Relaxed crystal structures

BaNi2Ge (P63/mmc), relaxed in r2SCAN:
{"group": "P6_3/mmc", "cell": {"a": 4.127, "c": 11.141}, "sites": [["Ni", "4f", "1/3", "2/3", 0.5292], ["Ba", "2c", "1/3", "2/3", 0.25], ["Ge", "2a", 0, 0, 0]]}

KNi2As (P63/mmc), relaxed in r2SCAN:
{"group": "P6_3/mmc", "cell": {"a": 4.043, "c": 11.528}, "sites": [["Ni", "4f", "1/3", "2/3", 0.5243], ["K", "2c", "1/3", "2/3", 0.25], ["As", "2a", 0, 0, 0]]}

BaNi2Si (P63/mmc), relaxed in r2SCAN:
{"group": "P6_3/mmc", "cell": {"a": 4.039, "c": 11.175}, "sites": [["Ni", "4f", "1/3", "2/3", 0.5297], ["Ba", "2c", "1/3", "2/3", 0.25], ["Si", "2a", 0, 0, 0]]}

BaNi2Ge (R-3m), relaxed in r2SCAN:
{"group": "R-3m", "cell": {"a": 4.128, "c": 16.642}, "sites": [["Ni", "6c", 0, 0, 0.3135], ["Ba", "3b", 0, 0, 0.5], ["Ge", "3a", 0, 0, 0]]}

RaNi2Ge (P63/mmc), relaxed in r2SCAN:
{"group": "P6_3/mmc", "cell": {"a": 4.145, "c": 11.512}, "sites": [["Ni", "4f", "1/3", "2/3", 0.5277], ["Ra", "2c", "1/3", "2/3", 0.25], ["Ge", "2a", 0, 0, 0]]}

BaNi2Sn (P63/mmc), relaxed in r2SCAN:
{"group": "P6_3/mmc", "cell": {"a": 4.388, "c": 11.168}, "sites": [["Ni", "4f", "1/3", "2/3", 0.5266], ["Ba", "2c", "1/3", "2/3", 0.25], ["Sn", "2a", 0, 0, 0]]}

BaNi2Ge (P63/mmc), relaxed in r2SCAN:
{"group": "P6_3/mmc", "cell": {"a": 4.124, "c": 22.279}, "sites": [["Ni", "4e", 0, 0, 0.1398], ["Ni", "4f", "1/3", "2/3", 0.11], ["Ba", "2a", 0, 0, 0], ["Ba", "2c", "1/3", "2/3", 0.25], ["Ge", "4f", "1/3", "2/3", 0.6252]]}

BaNi2Ge (Pnma), relaxed in r2SCAN:
{"group": "Pnma", "cell": {"a": 7.473, "b": 6.238, "c": 6.505}, "sites": [["Ni", "8d", 0.1368, 0.0656, 0.5851], ["Ba", "4c", -0.0049, 0.25, 0.1459], ["Ge", "4c", 0.3443, 0.25, 0.8521]]}
